Relaxed surfaces of Cs2Cu2ThS4 (Pnnm)

Miller indices refer to the conventional cell with roughly a = 9.4 Å, b = 13.8 Å, c = 4.2 Å. A slab's termination, or an adsorbate's site, needn't be the most stable one. Unless it was free, the lattice is the bulk crystal's, which may come from another functional.

A (010) slab (4 Cs, 4 Cu, 8 S and 2 Th atoms), relaxed in r2SCAN:
18
Lattice="4.1162 0 0 0 9.2257 0 0 0 29.6745" pbc="T T F"
Cs 2.058 8.294 8.833
S 0 5.776 9.729
S 2.058 2.099 9.93
Cu 0 2.232 10.831
Th 2.058 4.589 11.211
Cu 0 6.912 11.793
S 2.058 7.034 12.714
S 0 3.536 12.767
Cs 2.058 1.052 14.179
Cs 0 5.665 15.496
S 2.058 8.149 16.907
S 0 2.422 16.961
Cu 2.058 2.299 17.881
Th 0 9.202 18.464
Cu 2.058 6.845 18.844
S 0 6.712 19.744
S 2.058 1.163 19.946
Cs 0 3.681 20.842
